Relaxed structures from a DFT study of CH2OH adsorbed on Si-terminated CoSi2(111)

They can include metastable forms and reference structures, such as a clean host or a free molecule. Learned potentials proposed many of the starting structures, and made any amorphous part.

A slab (CCo36H3OSi72), relaxed in rev-vdW-DF2 with the first 54 atoms held:
113
Lattice="11.3475 0 0 -5.6737 9.8272 0 0 0 27.5" pbc="T T F"
Si 0 2.184 6
Si 3.783 2.184 6
Si 7.565 2.184 6
Si -1.891 5.46 6
Si 1.891 5.46 6
Si 5.674 5.46 6
Si -3.782 8.735 6
Si 0 8.735 6
Si 3.783 8.735 6
Co 1.891 1.092 6.772
Co 5.674 1.092 6.772
Co 9.456 1.092 6.772
Co 0 4.368 6.772
Co 3.783 4.368 6.772
Co 7.565 4.368 6.772
Co -1.891 7.643 6.772
Co 1.891 7.643 6.772
Co 5.674 7.643 6.772
Si 0 0 7.544
Si 3.783 0 7.544
Si 7.565 0 7.544
Si -1.891 3.276 7.544
Si 1.891 3.276 7.544
Si 5.674 3.276 7.544
Si -3.783 6.552 7.544
Si 0 6.552 7.544
Si 3.783 6.552 7.544
Si 1.891 1.092 9.088
Si 5.674 1.092 9.088
Si 9.456 1.092 9.088
Si 0 4.368 9.088
Si 3.783 4.368 9.088
Si 7.565 4.368 9.088
Si -1.891 7.643 9.088
Si 1.891 7.643 9.088
Si 5.674 7.643 9.088
Co 0 0 9.861
Co 3.783 0 9.861
Co 7.565 0 9.861
Co -1.891 3.276 9.861
Co 1.891 3.276 9.861
Co 5.674 3.276 9.861
Co -3.783 6.552 9.861
Co 0 6.552 9.861
Co 3.783 6.552 9.861
Si 0 2.184 10.633
Si 3.783 2.184 10.633
Si 7.565 2.184 10.633
Si -1.891 5.46 10.633
Si 1.891 5.46 10.633
Si 5.674 5.46 10.633
Si -3.782 8.735 10.633
Si 0 8.735 10.633
Si 3.783 8.735 10.633
Si -1.859 3.255 12.193
Si 1.922 3.258 12.178
Si 5.706 3.256 12.194
Si -3.749 6.532 12.187
Si 0.035 6.534 12.192
Si 3.817 6.533 12.193
Si -5.641 9.808 12.193
Si -1.858 9.809 12.194
Si 1.925 9.808 12.193
Co 0.028 2.164 12.95
Co 3.812 2.167 12.948
Co 7.593 2.165 12.946
Co -1.866 5.445 12.927
Co 1.924 5.446 12.947
Co 5.71 5.445 12.93
Co -3.753 8.711 12.929
Co 0.032 8.72 12.946
Co 3.812 8.719 12.948
Si 1.916 1.075 13.688
Si 5.697 1.079 13.714
Si 9.479 1.079 13.712
Si 0.023 4.356 13.679
Si 3.81 4.355 13.688
Si 7.591 4.353 13.709
Si -1.867 7.629 13.706
Si 1.915 7.63 13.714
Si 5.699 7.628 13.71
Si 5.715 5.45 15.241
Si -1.878 5.451 15.24
Si -3.758 8.705 15.239
Si 0.034 2.174 15.283
Si 3.793 2.175 15.282
Si 7.59 2.172 15.265
Si 1.919 5.436 15.277
Si 0.023 8.72 15.264
Si 3.811 8.717 15.265
Co 1.912 1.054 15.968
Co 5.693 1.08 16.019
Co 9.477 1.077 16.016
Co 0.009 4.365 15.951
Co 3.825 4.366 15.967
Co 7.592 4.357 16.016
Co -1.873 7.627 16.011
Co 1.915 7.629 16.021
Co 5.702 7.624 16.015
Si -1.865 3.273 16.675
Si 1.915 3.271 16.74
Si 5.692 3.276 16.672
Si -3.763 6.54 16.702
Si 0.009 6.536 16.666
Si 3.809 6.535 16.671
Si -5.646 9.809 16.67
Si -1.883 9.809 16.669
Si 1.906 9.817 16.683
C 1.92 3.204 18.693
H 0.836 1.593 18.914
H 2.891 2.765 18.99
H 1.872 4.241 19.06
O 0.815 2.514 19.243

A slab (CCo36H3OSi72), relaxed in rev-vdW-DF2 with the first 54 atoms held:
113
Lattice="11.3475 0 0 -5.6737 9.8272 0 0 0 27.5" pbc="T T F"
Si 0 2.184 6
Si 3.783 2.184 6
Si 7.565 2.184 6
Si -1.891 5.46 6
Si 1.891 5.46 6
Si 5.674 5.46 6
Si -3.782 8.735 6
Si 0 8.735 6
Si 3.783 8.735 6
Co 1.891 1.092 6.772
Co 5.674 1.092 6.772
Co 9.456 1.092 6.772
Co 0 4.368 6.772
Co 3.783 4.368 6.772
Co 7.565 4.368 6.772
Co -1.891 7.643 6.772
Co 1.891 7.643 6.772
Co 5.674 7.643 6.772
Si 0 0 7.544
Si 3.783 0 7.544
Si 7.565 0 7.544
Si -1.891 3.276 7.544
Si 1.891 3.276 7.544
Si 5.674 3.276 7.544
Si -3.783 6.552 7.544
Si 0 6.552 7.544
Si 3.783 6.552 7.544
Si 1.891 1.092 9.088
Si 5.674 1.092 9.088
Si 9.456 1.092 9.088
Si 0 4.368 9.088
Si 3.783 4.368 9.088
Si 7.565 4.368 9.088
Si -1.891 7.643 9.088
Si 1.891 7.643 9.088
Si 5.674 7.643 9.088
Co 0 0 9.861
Co 3.783 0 9.861
Co 7.565 0 9.861
Co -1.891 3.276 9.861
Co 1.891 3.276 9.861
Co 5.674 3.276 9.861
Co -3.783 6.552 9.861
Co 0 6.552 9.861
Co 3.783 6.552 9.861
Si 0 2.184 10.633
Si 3.783 2.184 10.633
Si 7.565 2.184 10.633
Si -1.891 5.46 10.633
Si 1.891 5.46 10.633
Si 5.674 5.46 10.633
Si -3.782 8.735 10.633
Si 0 8.735 10.633
Si 3.783 8.735 10.633
Si -1.859 3.257 12.193
Si 1.923 3.257 12.193
Si 5.706 3.256 12.193
Si -3.749 6.532 12.193
Si 0.033 6.53 12.193
Si 3.814 6.534 12.178
Si -5.64 9.811 12.193
Si -1.857 9.809 12.187
Si 1.926 9.809 12.192
Co 0.028 2.169 12.947
Co 3.81 2.16 12.93
Co 7.595 2.167 12.947
Co -1.862 5.44 12.947
Co 1.92 5.441 12.949
Co 5.705 5.441 12.946
Co -3.745 8.723 12.928
Co 0.026 8.721 12.927
Co 3.814 8.722 12.949
Si 1.915 1.078 13.711
Si 5.697 1.077 13.707
Si 9.481 1.079 13.712
Si 0.025 4.355 13.716
Si 3.807 4.35 13.688
Si 7.589 4.354 13.712
Si -1.866 7.63 13.707
Si 1.914 7.631 13.686
Si 5.702 7.631 13.68
Si 3.804 2.155 15.24
Si -3.745 8.729 15.239
Si 0.012 8.731 15.239
Si 0.028 2.169 15.265
Si 7.586 2.169 15.265
Si -1.865 5.449 15.264
Si 5.69 5.448 15.277
Si 1.928 5.455 15.281
Si 3.807 8.711 15.282
Co 1.915 1.075 16.019
Co 5.689 1.078 16.012
Co 9.479 1.082 16.017
Co 3.805 4.333 15.967
Co 0.026 4.357 16.022
Co 7.587 4.355 16.018
Co -1.867 7.637 16.011
Co 1.895 7.645 15.964
Co 5.715 7.639 15.953
Si -1.873 3.269 16.684
Si 1.918 3.261 16.673
Si 5.682 3.262 16.671
Si 3.802 6.535 16.738
Si -3.764 6.553 16.665
Si 0.018 6.554 16.671
Si -5.653 9.806 16.675
Si -1.874 9.817 16.703
Si 1.898 9.813 16.669
C 3.752 6.568 18.692
H 2.905 8.315 18.914
H 2.886 5.949 18.993
H 4.675 6.091 19.055
O 3.714 7.871 19.238

A slab (CCo36H3OSi72), relaxed in rev-vdW-DF2 with the first 54 atoms held:
113
Lattice="11.3475 0 0 -5.6737 9.8272 0 0 0 27.5" pbc="T T F"
Si 0 2.184 6
Si 3.783 2.184 6
Si 7.565 2.184 6
Si -1.891 5.46 6
Si 1.891 5.46 6
Si 5.674 5.46 6
Si -3.782 8.735 6
Si 0 8.735 6
Si 3.783 8.735 6
Co 1.891 1.092 6.772
Co 5.674 1.092 6.772
Co 9.456 1.092 6.772
Co 0 4.368 6.772
Co 3.783 4.368 6.772
Co 7.565 4.368 6.772
Co -1.891 7.643 6.772
Co 1.891 7.643 6.772
Co 5.674 7.643 6.772
Si 0 0 7.544
Si 3.783 0 7.544
Si 7.565 0 7.544
Si -1.891 3.276 7.544
Si 1.891 3.276 7.544
Si 5.674 3.276 7.544
Si -3.783 6.552 7.544
Si 0 6.552 7.544
Si 3.783 6.552 7.544
Si 1.891 1.092 9.088
Si 5.674 1.092 9.088
Si 9.456 1.092 9.088
Si 0 4.368 9.088
Si 3.783 4.368 9.088
Si 7.565 4.368 9.088
Si -1.891 7.643 9.088
Si 1.891 7.643 9.088
Si 5.674 7.643 9.088
Co 0 0 9.861
Co 3.783 0 9.861
Co 7.565 0 9.861
Co -1.891 3.276 9.861
Co 1.891 3.276 9.861
Co 5.674 3.276 9.861
Co -3.783 6.552 9.861
Co 0 6.552 9.861
Co 3.783 6.552 9.861
Si 0 2.184 10.633
Si 3.783 2.184 10.633
Si 7.565 2.184 10.633
Si -1.891 5.46 10.633
Si 1.891 5.46 10.633
Si 5.674 5.46 10.633
Si -3.782 8.735 10.633
Si 0 8.735 10.633
Si 3.783 8.735 10.633
Si -1.858 3.256 12.187
Si 1.925 3.277 12.195
Si 5.704 3.259 12.189
Si -3.753 6.534 12.187
Si 0.033 6.542 12.186
Si 3.81 6.536 12.192
Si -5.655 9.795 12.194
Si -1.85 9.807 12.197
Si 1.922 9.806 12.192
Co 0.034 2.159 12.921
Co 3.812 2.173 12.939
Co 7.595 2.169 12.929
Co -1.864 5.443 12.927
Co 5.7 5.444 12.932
Co -3.754 8.716 12.929
Co 1.92 5.47 12.964
Co 0.044 8.718 12.96
Co 3.794 8.709 12.955
Si 1.918 1.075 13.7
Si 5.7 1.083 13.714
Si 9.481 1.077 13.703
Si 0.023 4.354 13.678
Si 3.805 4.359 13.716
Si 7.584 4.355 13.696
Si -1.863 7.626 13.699
Si 5.696 7.629 13.711
Si 1.912 7.634 13.799
Si 0.03 2.153 15.228
Si 7.593 2.192 15.232
Si -1.898 5.425 15.231
Si 5.704 5.444 15.241
Si -3.756 8.713 15.242
Si 3.812 2.175 15.257
Si 1.905 5.476 15.287
Si 0.029 8.729 15.273
Si 3.78 8.708 15.275
Co 1.92 1.07 16.003
Co 5.7 1.083 16.023
Co 9.491 1.079 16.006
Co 0.017 4.336 15.96
Co 3.793 4.365 16.024
Co 7.574 4.354 16.003
Co -1.857 7.622 15.996
Co 5.693 7.637 16.015
Co 1.878 7.649 16.254
Si 7.603 0.086 16.661
Si 1.894 3.248 16.663
Si -1.873 3.268 16.677
Si 5.687 3.272 16.704
Si -3.761 6.542 16.693
Si -0.063 6.467 16.669
Si 3.854 6.523 16.672
Si -5.642 9.824 16.683
Si -1.881 9.809 16.681
C 1.384 7.614 18.224
O 0.4 6.429 18.497
H 0.916 5.598 18.613
H 0.771 8.453 18.582
H 2.216 7.452 18.92

A slab (CCo36H3OSi72), relaxed in rev-vdW-DF2 with the first 54 atoms held:
113
Lattice="11.3475 0 0 -5.6737 9.8272 0 0 0 27.5" pbc="T T F"
Si 0 2.184 6
Si 3.783 2.184 6
Si 7.565 2.184 6
Si -1.891 5.46 6
Si 1.891 5.46 6
Si 5.674 5.46 6
Si -3.782 8.735 6
Si 0 8.735 6
Si 3.783 8.735 6
Co 1.891 1.092 6.772
Co 5.674 1.092 6.772
Co 9.456 1.092 6.772
Co 0 4.368 6.772
Co 3.783 4.368 6.772
Co 7.565 4.368 6.772
Co -1.891 7.643 6.772
Co 1.891 7.643 6.772
Co 5.674 7.643 6.772
Si 0 0 7.544
Si 3.783 0 7.544
Si 7.565 0 7.544
Si -1.891 3.276 7.544
Si 1.891 3.276 7.544
Si 5.674 3.276 7.544
Si -3.783 6.552 7.544
Si 0 6.552 7.544
Si 3.783 6.552 7.544
Si 1.891 1.092 9.088
Si 5.674 1.092 9.088
Si 9.456 1.092 9.088
Si 0 4.368 9.088
Si 3.783 4.368 9.088
Si 7.565 4.368 9.088
Si -1.891 7.643 9.088
Si 1.891 7.643 9.088
Si 5.674 7.643 9.088
Co 0 0 9.861
Co 3.783 0 9.861
Co 7.565 0 9.861
Co -1.891 3.276 9.861
Co 1.891 3.276 9.861
Co 5.674 3.276 9.861
Co -3.783 6.552 9.861
Co 0 6.552 9.861
Co 3.783 6.552 9.861
Si 0 2.184 10.633
Si 3.783 2.184 10.633
Si 7.565 2.184 10.633
Si -1.891 5.46 10.633
Si 1.891 5.46 10.633
Si 5.674 5.46 10.633
Si -3.782 8.735 10.633
Si 0 8.735 10.633
Si 3.783 8.735 10.633
Si -1.849 3.243 12.194
Si 1.919 3.254 12.192
Si 5.692 3.251 12.196
Si 0.027 6.532 12.185
Si 3.812 6.535 12.189
Si -3.755 6.552 12.196
Si -5.64 9.812 12.193
Si -1.864 9.815 12.186
Si 1.924 9.811 12.186
Co 7.594 2.165 12.931
Co -1.868 5.434 12.922
Co 1.917 5.445 12.927
Co 5.701 5.446 12.936
Co 0.03 8.72 12.924
Co 3.811 8.721 12.932
Co 0.044 2.156 12.959
Co 3.791 2.163 12.961
Co -3.756 8.745 12.967
Si 5.692 1.074 13.699
Si 9.48 1.076 13.714
Si 0.023 4.352 13.702
Si 3.803 4.358 13.708
Si 7.583 4.35 13.701
Si -1.866 7.631 13.675
Si 1.918 7.631 13.696
Si 5.696 7.633 13.712
Si 1.916 1.081 13.805
Si 7.585 2.161 15.244
Si -1.88 5.428 15.228
Si 1.905 5.47 15.227
Si 0.048 8.701 15.228
Si 3.795 8.718 15.242
Si 0.045 2.153 15.278
Si 3.798 2.172 15.274
Si 5.688 5.449 15.255
Si -3.761 8.75 15.295
Co 5.682 1.067 15.996
Co 9.479 1.083 16.02
Co 7.575 4.346 16.006
Co 0.004 4.355 16.003
Co 3.794 4.357 16.015
Co -1.87 7.612 15.952
Co 1.919 7.63 16.005
Co 5.698 7.637 16.018
Co 1.948 1.097 16.268
Si 1.884 3.366 16.649
Si 5.69 3.256 16.675
Si 9.454 3.272 16.687
Si -3.758 6.527 16.662
Si 0.01 6.544 16.674
Si 3.798 6.546 16.7
Si -1.808 9.739 16.666
Si 1.901 9.818 16.694
Si 5.635 9.791 16.682
C 2.461 1.161 18.228
O 3.495 0.013 18.49
H 3 2.061 18.562
H 1.647 0.935 18.927
H 4.242 0.332 19.04

A slab (CCo36H3OSi72), relaxed in rev-vdW-DF2 with the first 54 atoms held:
113
Lattice="11.3475 0 0 -5.6737 9.8272 0 0 0 27.5" pbc="T T F"
Si 0 2.184 6
Si 3.783 2.184 6
Si 7.565 2.184 6
Si -1.891 5.46 6
Si 1.891 5.46 6
Si 5.674 5.46 6
Si -3.782 8.735 6
Si 0 8.735 6
Si 3.783 8.735 6
Co 1.891 1.092 6.772
Co 5.674 1.092 6.772
Co 9.456 1.092 6.772
Co 0 4.368 6.772
Co 3.783 4.368 6.772
Co 7.565 4.368 6.772
Co -1.891 7.643 6.772
Co 1.891 7.643 6.772
Co 5.674 7.643 6.772
Si 0 0 7.544
Si 3.783 0 7.544
Si 7.565 0 7.544
Si -1.891 3.276 7.544
Si 1.891 3.276 7.544
Si 5.674 3.276 7.544
Si -3.783 6.552 7.544
Si 0 6.552 7.544
Si 3.783 6.552 7.544
Si 1.891 1.092 9.088
Si 5.674 1.092 9.088
Si 9.456 1.092 9.088
Si 0 4.368 9.088
Si 3.783 4.368 9.088
Si 7.565 4.368 9.088
Si -1.891 7.643 9.088
Si 1.891 7.643 9.088
Si 5.674 7.643 9.088
Co 0 0 9.861
Co 3.783 0 9.861
Co 7.565 0 9.861
Co -1.891 3.276 9.861
Co 1.891 3.276 9.861
Co 5.674 3.276 9.861
Co -3.783 6.552 9.861
Co 0 6.552 9.861
Co 3.783 6.552 9.861
Si 0 2.184 10.633
Si 3.783 2.184 10.633
Si 7.565 2.184 10.633
Si -1.891 5.46 10.633
Si 1.891 5.46 10.633
Si 5.674 5.46 10.633
Si -3.782 8.735 10.633
Si 0 8.735 10.633
Si 3.783 8.735 10.633
Si -1.859 3.256 12.193
Si 1.924 3.254 12.192
Si 5.705 3.258 12.177
Si -3.749 6.535 12.192
Si 0.033 6.533 12.186
Si 3.816 6.534 12.192
Si -5.641 9.807 12.193
Si -1.858 9.807 12.193
Si 1.922 9.808 12.194
Co 0.029 2.164 12.947
Co 3.811 2.163 12.95
Co 7.595 2.165 12.949
Co -1.855 5.448 12.928
Co 1.915 5.446 12.926
Co 5.705 5.446 12.95
Co -3.753 8.72 12.946
Co 0.029 8.709 12.931
Co 3.811 8.72 12.946
Si 1.915 1.077 13.715
Si 5.698 1.073 13.687
Si 9.48 1.077 13.713
Si 0.025 4.354 13.705
Si 3.804 4.355 13.674
Si 7.593 4.355 13.677
Si -1.867 7.629 13.713
Si 1.916 7.628 13.711
Si 5.697 7.63 13.711
Si -1.853 5.454 15.238
Si 1.901 5.454 15.238
Si 0.024 8.703 15.242
Si 0.024 2.171 15.264
Si 3.817 2.171 15.282
Si 7.58 2.171 15.282
Si 5.699 5.435 15.286
Si -3.754 8.718 15.264
Si 3.803 8.719 15.263
Co 3.784 4.364 15.943
Co 7.608 4.364 15.948
Co 1.914 1.077 16.022
Co 5.696 1.054 15.966
Co 9.477 1.077 16.019
Co 0.022 4.36 16.01
Co -1.866 7.625 16.023
Co 1.911 7.625 16.02
Co 5.696 7.633 16.015
Si -1.873 3.275 16.664
Si 1.908 3.275 16.664
Si 5.69 3.259 16.725
Si -3.764 6.53 16.673
Si 0.018 6.539 16.705
Si 3.798 6.531 16.672
Si -5.658 9.817 16.684
Si -1.864 9.812 16.674
Si 1.899 9.812 16.674
C 5.677 3.295 18.652
H 4.788 2.726 18.987
H 6.586 2.767 18.996
O 5.642 4.654 19.1
H 5.779 4.666 20.062
